Relaxed surfaces of Y3Hf2N5 (C2/m)

Miller indices refer to the conventional cell with roughly a = 11.1 Å, b = 3.3 Å, c = 16.4 Å, beta = 119.6°. A slab's termination, or an adsorbate's site, needn't be the most stable one. Unless it was free, the lattice is the bulk crystal's, which may come from another functional.

A (31-4) slab (20 Hf, 50 N and 30 Y atoms), relaxed in r2SCAN:
100
Lattice="7.4842 0 0 0.0667 14.9206 0 0 0 24.9922" pbc="T T F"
N 5.273 0.885 7.712
Y 3.04 1.54 7.727
N 0.629 2.336 7.743
Y 0.083 14.909 7.722
Y 1.507 4.52 7.789
N 6.608 5.201 7.788
Y 0.034 7.467 7.82
N 5.144 8.128 7.811
Y 6.057 10.406 7.818
N 3.691 11.084 7.809
Y 4.55 13.376 7.777
N 2.309 14.009 7.762
Hf 5.992 3.04 7.933
N 3.846 3.836 7.863
N 2.382 6.787 7.884
N 0.921 9.725 7.885
N 6.92 12.592 7.88
Hf 4.507 5.988 7.984
Hf 3.035 8.933 7.994
Hf 1.575 11.883 7.982
N 3.041 1.607 10.028
N 5.93 3.042 10.005
N 1.5 11.875 10.049
Y 5.271 0.732 10.124
Y 0.781 2.255 10.131
N 1.623 4.544 10.149
N 4.43 5.94 10.05
N 2.961 8.894 10.059
N 4.683 13.376 10.137
N 0.082 14.816 10.059
Hf 3.725 3.738 10.159
Y 6.804 5.272 10.2
Hf 2.254 6.717 10.194
N 0.153 7.52 10.167
Y 5.329 8.224 10.218
Hf 0.785 9.667 10.193
N 6.168 10.483 10.165
Y 3.86 11.17 10.214
Hf 6.812 12.683 10.155
Y 2.367 14.18 10.155
N 3.711 3.795 12.394
N 2.216 6.679 12.4
N 0.744 9.656 12.4
N 6.764 12.638 12.387
N 5.284 0.653 12.497
Y 3.05 1.503 12.496
N 0.815 2.353 12.495
Y 6.027 3.013 12.492
Hf 1.542 4.497 12.479
Y 4.559 6.009 12.499
Hf 0.074 7.485 12.494
Y 3.083 8.963 12.496
Hf 6.092 10.441 12.498
Y 1.607 11.918 12.494
Hf 4.624 13.429 12.513
Y 0.139 14.914 12.501
N 6.886 5.288 12.605
N 5.422 8.271 12.592
N 3.95 11.248 12.593
N 2.455 14.131 12.599
Y 3.799 3.746 14.837
Hf 6.838 5.244 14.837
Y 2.306 6.756 14.778
N 7.482 7.443 14.828
Hf 5.381 8.259 14.799
Y 0.837 9.703 14.775
N 6.013 10.406 14.826
Hf 3.912 11.209 14.799
Y 6.847 12.654 14.792
N 4.543 13.382 14.843
Hf 2.441 14.188 14.833
Y 5.318 0.751 14.861
Y 0.828 2.274 14.868
N 6.084 3.11 14.933
N 1.483 4.55 14.855
N 4.666 6.051 14.944
N 3.205 9.032 14.934
N 1.736 11.986 14.942
N 3.058 1.398 14.964
N 0.236 14.884 14.987
Hf 4.591 6.043 17.01
Hf 3.131 8.993 16.999
Hf 1.659 11.938 17.008
N 6.73 5.334 17.112
N 5.245 8.201 17.107
N 3.783 11.139 17.108
N 2.319 14.09 17.129
Hf 0.174 14.887 17.059
N 5.47 0.67 17.249
N 3.857 3.917 17.231
Y 1.616 4.55 17.215
N 2.475 6.842 17.183
Y 0.109 7.52 17.175
N 1.022 9.798 17.182
Y 6.132 10.459 17.172
N 7.042 12.726 17.205
Y 4.659 13.406 17.203
Y 3.059 1.465 17.265
N 0.826 2.121 17.281
Y 6.083 3.018 17.271

A (31-4) slab with Hf2N3Y3 beyond the crystal's formula (20 Hf, 48 N and 30 Y atoms), relaxed in r2SCAN:
98
Lattice="7.4842 0 0 0.0667 14.9206 0 0 0 24.9922" pbc="T T F"
N 5.276 0.9 7.721
Y 3.007 1.512 7.74
N 0.598 2.341 7.723
Y 0.095 14.87 7.734
N 3.866 3.846 7.836
Y 1.592 4.489 7.753
Y 0.093 7.547 7.786
N 5.151 8.142 7.792
Y 6.051 10.414 7.826
N 3.695 11.106 7.817
Y 4.542 13.358 7.787
N 2.306 14.022 7.77
Hf 5.958 2.894 7.898
N 2.409 6.798 7.873
N 0.922 9.741 7.883
N 6.918 12.598 7.895
Hf 4.41 6.063 7.96
Hf 3.056 8.962 8.002
Hf 1.575 11.876 7.994
N 3.039 1.593 10.033
N 5.928 3.025 9.988
N 4.424 5.944 10.049
Y 5.266 0.723 10.145
Y 0.779 2.265 10.12
Hf 3.74 3.749 10.135
N 2.963 8.908 10.077
N 1.501 11.876 10.064
N 0.078 14.805 10.071
N 1.626 4.545 10.151
Y 6.806 5.273 10.197
Hf 2.249 6.712 10.173
N 0.154 7.533 10.182
Y 5.338 8.211 10.194
Hf 0.791 9.662 10.191
N 6.173 10.485 10.184
Y 3.862 11.17 10.222
Hf 6.812 12.684 10.169
N 4.681 13.367 10.153
Y 2.367 14.181 10.166
N 3.714 3.794 12.386
N 2.213 6.681 12.396
N 0.747 9.657 12.417
N 6.762 12.635 12.418
N 5.284 0.647 12.513
Y 3.05 1.503 12.496
N 0.815 2.359 12.479
Y 6.024 3.01 12.482
Hf 1.549 4.498 12.459
Y 4.555 6.01 12.481
Hf 0.075 7.49 12.483
Y 3.083 8.963 12.496
Hf 6.091 10.436 12.509
Y 1.611 11.916 12.511
Hf 4.617 13.428 12.533
Y 0.142 14.916 12.51
N 6.888 5.291 12.574
N 5.419 8.269 12.575
N 3.953 11.245 12.596
N 2.452 14.132 12.606
Y 0.833 2.283 14.847
Y 3.799 3.745 14.826
N 1.485 4.559 14.839
Hf 6.838 5.242 14.823
Y 2.304 6.757 14.77
N 7.477 7.441 14.808
Hf 5.375 8.264 14.801
Y 0.828 9.715 14.798
N 6.012 10.393 14.81
Hf 3.916 11.214 14.819
Y 6.844 12.653 14.795
N 4.54 13.381 14.841
Y 5.32 0.74 14.873
N 6.088 3.121 14.921
N 4.665 6.05 14.928
N 3.203 9.018 14.915
N 1.742 11.982 14.943
Hf 2.426 14.177 14.857
N 3.061 1.412 14.959
N 0.238 14.901 15.004
Hf 4.591 6.05 16.998
Hf 3.11 8.964 16.99
Hf 1.756 11.864 17.032
Hf 0.141 0.111 17.095
N 6.732 5.328 17.097
N 5.244 8.186 17.109
N 3.757 11.128 17.119
N 3.86 3.904 17.223
Y 1.624 4.568 17.205
N 2.471 6.821 17.175
Y 0.115 7.513 17.166
N 1.015 9.784 17.2
Y 6.073 10.379 17.206
Y 4.574 13.438 17.239
N 2.3 14.08 17.156
N 5.501 0.665 17.27
Y 3.092 1.494 17.253
N 0.823 2.105 17.271
Y 6.071 3.056 17.258

A (31-4) slab with Hf2N5Y beyond the crystal's formula (20 Hf, 50 N and 28 Y atoms), relaxed in r2SCAN:
98
Lattice="7.4842 0 0 0.0667 14.9206 0 0 0 24.9922" pbc="T T F"
N 5.18 0.838 7.69
Y 2.998 1.778 7.673
Y 4.507 13.425 7.717
N 2.252 13.916 7.741
Y 7.545 14.902 7.678
N 0.544 2.158 7.792
Y 0.09 7.268 7.765
N 5.143 8.143 7.826
Y 6.054 10.363 7.787
N 3.675 11.086 7.797
Hf 6.097 3.102 7.919
N 6.438 5.251 7.859
N 0.906 9.685 7.899
N 6.885 12.548 7.874
N 3.971 3.801 7.967
Hf 4.402 5.905 7.984
N 2.4 6.897 7.993
Hf 3.037 8.915 8.006
Hf 1.566 11.87 7.963
N 3.033 1.645 10.008
N 5.974 3.047 10.019
N 1.489 11.869 10.036
Y 5.261 0.755 10.071
Y 0.802 2.311 10.08
Hf 3.708 3.766 10.147
N 4.407 5.922 10.071
N 0.157 7.488 10.143
N 2.966 8.903 10.08
N 6.165 10.455 10.148
Hf 6.801 12.679 10.113
N 4.666 13.391 10.094
Y 2.342 14.195 10.099
N 7.547 14.799 10.054
Y 6.838 5.246 10.18
Hf 2.25 6.667 10.184
Y 5.333 8.193 10.205
Hf 0.776 9.648 10.183
Y 3.857 11.171 10.185
N 1.649 4.561 10.357
N 3.727 3.786 12.435
N 2.224 6.689 12.425
N 0.752 9.652 12.4
N 6.751 12.637 12.379
N 5.274 0.652 12.484
Y 3.05 1.503 12.496
N 0.825 2.354 12.508
Y 6.04 3.007 12.516
Hf 1.559 4.487 12.54
Y 4.567 5.997 12.525
Hf 0.077 7.476 12.52
Y 3.083 8.963 12.496
Hf 6.089 10.45 12.472
Y 1.598 11.929 12.467
Hf 4.607 13.439 12.452
Y 0.126 14.919 12.476
N 6.899 5.289 12.613
N 5.414 8.274 12.593
N 3.942 11.237 12.567
N 2.439 14.14 12.557
N 4.517 13.365 14.635
Y 2.308 6.755 14.807
N 7.486 7.471 14.845
Hf 5.39 8.278 14.809
Y 0.833 9.733 14.788
N 6.009 10.439 14.849
Hf 3.916 11.259 14.808
Y 6.812 12.68 14.812
Hf 2.458 14.16 14.845
Y 5.297 0.695 14.912
Y 0.838 2.25 14.921
N 6.103 3.127 14.938
Y 3.824 3.731 14.893
N 1.5 4.536 14.898
Hf 6.849 5.247 14.88
N 3.2 9.023 14.912
N 1.759 12.004 14.922
N 3.066 1.36 14.985
N 4.677 6.057 14.956
N 0.192 14.879 14.973
Hf 4.6 6.056 17.03
Hf 3.129 9.012 16.986
N 3.766 11.029 16.999
Hf 1.764 12.021 17.008
N 2.195 14.125 17.025
N 6.765 5.378 17.119
N 5.26 8.241 17.093
N 7.212 12.675 17.134
Hf 0.069 14.824 17.073
N 5.555 0.848 17.2
N 2.491 6.84 17.195
Y 0.112 7.563 17.205
N 1.023 9.783 17.166
Y 6.075 10.658 17.227
Y 3.101 1.228 17.319
N 0.919 2.168 17.302
Y 6.105 3.024 17.315
N 3.914 4.01 17.251
Y 1.659 4.501 17.275

A (31-4) slab with Hf2NY3 beyond the crystal's formula (20 Hf, 46 N and 30 Y atoms), relaxed in r2SCAN:
96
Lattice="7.4842 0 0 0.0667 14.9206 0 0 0 24.9922" pbc="T T F"
N 5.279 0.883 7.722
Y 3.009 1.539 7.749
N 0.605 2.351 7.732
Y 0.112 14.915 7.744
N 3.87 3.842 7.847
Y 1.596 4.495 7.766
Y 0.063 7.519 7.801
N 5.141 8.125 7.778
Y 6.121 10.374 7.791
Y 4.598 13.48 7.752
N 2.319 13.988 7.76
Hf 5.96 2.905 7.909
N 2.41 6.793 7.892
N 0.934 9.745 7.867
N 6.944 12.597 7.888
Hf 4.426 6.038 7.977
Hf 3.02 8.853 7.985
Hf 1.476 11.942 7.976
N 3.042 1.604 10.044
N 5.93 3.035 9.999
Y 5.27 0.724 10.149
Y 0.78 2.262 10.123
Hf 3.74 3.747 10.146
N 4.42 5.938 10.071
N 2.955 8.889 10.086
N 1.491 11.879 10.065
N 0.084 14.818 10.077
N 1.627 4.54 10.169
Y 6.805 5.279 10.204
Hf 2.251 6.721 10.18
N 0.153 7.525 10.202
Y 5.337 8.228 10.17
Hf 0.799 9.671 10.168
N 6.176 10.491 10.197
Y 3.862 11.166 10.219
Hf 6.805 12.675 10.161
N 4.679 13.377 10.159
Y 2.376 14.176 10.151
N 3.712 3.797 12.4
N 2.21 6.683 12.428
N 0.744 9.653 12.424
N 6.761 12.634 12.42
N 5.287 0.65 12.516
Y 3.05 1.503 12.496
N 0.813 2.356 12.476
Y 6.023 3.012 12.49
Hf 1.55 4.5 12.473
Y 4.56 6.012 12.492
Hf 0.072 7.495 12.495
Y 3.083 8.963 12.496
Hf 6.094 10.432 12.498
Y 1.606 11.914 12.5
Hf 4.616 13.426 12.519
Y 0.143 14.914 12.502
N 6.889 5.293 12.573
N 5.422 8.273 12.568
N 3.956 11.243 12.564
N 2.454 14.129 12.592
Y 0.829 2.282 14.844
Y 3.79 3.75 14.841
N 1.486 4.55 14.833
Hf 6.845 5.251 14.831
Y 2.304 6.76 14.774
N 7.474 7.435 14.795
Hf 5.367 8.255 14.824
Y 0.829 9.698 14.822
N 6.013 10.401 14.79
Hf 3.915 11.206 14.812
Y 6.845 12.648 14.788
N 4.539 13.386 14.823
Hf 2.426 14.179 14.846
Y 5.319 0.743 14.869
N 3.057 1.401 14.948
N 6.082 3.108 14.915
N 4.675 6.047 14.927
N 3.211 9.038 14.906
N 1.746 11.988 14.922
N 0.236 14.891 14.993
Hf 4.69 5.984 17.016
Hf 3.146 9.073 17.007
Hf 1.74 11.888 17.015
Hf 0.14 0.101 17.084
N 6.706 5.329 17.104
N 5.232 8.181 17.125
N 3.756 11.133 17.1
N 2.296 14.084 17.146
Y 3.09 1.467 17.244
Y 6.054 3.011 17.248
N 3.847 3.939 17.232
Y 1.568 4.446 17.24
Y 0.045 7.553 17.201
N 1.025 9.801 17.214
Y 6.103 10.407 17.191
Y 4.57 13.431 17.227
N 5.494 0.655 17.26
N 0.82 2.122 17.27

A (31-4) slab with Hf4N4Y6 beyond the crystal's formula (20 Hf, 44 N and 30 Y atoms), relaxed in r2SCAN:
94
Lattice="7.4842 0 0 0.0667 14.9206 0 0 0 24.9922" pbc="T T F"
N 5.272 0.871 7.726
N 0.593 2.336 7.738
Y 3.005 1.538 7.753
Y 1.567 4.496 7.777
Y 0.141 7.494 7.778
Y 6.172 10.432 7.771
Y 4.599 13.486 7.759
N 2.322 14.001 7.77
Y 0.112 14.911 7.753
Hf 5.979 2.876 7.913
N 3.857 3.849 7.857
N 2.44 6.806 7.881
N 0.967 9.763 7.885
N 6.95 12.599 7.898
Hf 4.408 5.912 7.968
Hf 2.938 8.93 7.984
Hf 1.499 11.977 7.997
N 3.039 1.598 10.048
N 5.931 3.027 10.001
Y 0.779 2.263 10.133
N 4.404 5.915 10.064
Y 5.335 8.23 10.137
N 2.942 8.891 10.097
N 1.494 11.891 10.083
N 0.087 14.821 10.088
Y 5.271 0.719 10.156
Hf 3.731 3.741 10.157
N 1.622 4.535 10.176
Y 6.802 5.297 10.171
Hf 2.255 6.734 10.168
N 0.165 7.532 10.22
Hf 0.792 9.667 10.168
N 6.192 10.506 10.211
Y 3.873 11.151 10.196
Hf 6.811 12.671 10.176
N 4.687 13.372 10.163
Y 2.381 14.177 10.17
N 3.71 3.797 12.402
N 2.209 6.687 12.425
N 0.74 9.652 12.443
N 6.765 12.631 12.435
N 5.289 0.649 12.516
Y 3.05 1.503 12.496
N 0.81 2.357 12.476
Y 6.024 3.016 12.482
Hf 1.546 4.509 12.465
Y 4.554 6.015 12.48
Hf 0.07 7.497 12.491
N 5.426 8.274 12.549
Y 3.083 8.963 12.496
Hf 6.096 10.429 12.501
Y 1.612 11.912 12.512
Hf 4.62 13.417 12.527
Y 0.142 14.91 12.51
N 6.885 5.295 12.557
N 3.957 11.239 12.567
N 2.456 14.129 12.59
Y 0.828 2.287 14.836
Y 3.785 3.749 14.823
N 1.479 4.554 14.829
Hf 6.839 5.255 14.817
Y 2.293 6.775 14.796
N 7.458 7.42 14.782
Hf 5.374 8.259 14.824
N 6.001 10.395 14.772
Hf 3.911 11.192 14.824
Y 6.848 12.629 14.821
N 4.544 13.391 14.816
Hf 2.435 14.185 14.835
Y 5.32 0.743 14.859
N 3.06 1.408 14.944
N 6.079 3.105 14.904
N 4.672 6.035 14.909
N 3.224 9.035 14.895
Y 0.831 9.696 14.856
N 1.762 12.011 14.928
N 0.235 14.899 14.991
Hf 4.666 5.949 16.996
Hf 3.227 8.996 17.008
Hf 1.758 12.015 17.024
Hf 0.12 0.129 17.079
N 6.7 5.327 17.094
N 5.199 8.164 17.107
N 3.726 11.12 17.111
N 2.309 14.077 17.135
Y 3.095 1.468 17.239
Y 6.054 3.015 17.239
N 3.843 3.926 17.222
Y 1.567 4.44 17.233
Y 7.478 7.494 17.222
Y 6.025 10.432 17.214
Y 4.599 13.43 17.216
N 5.506 0.669 17.254
N 0.827 2.135 17.266
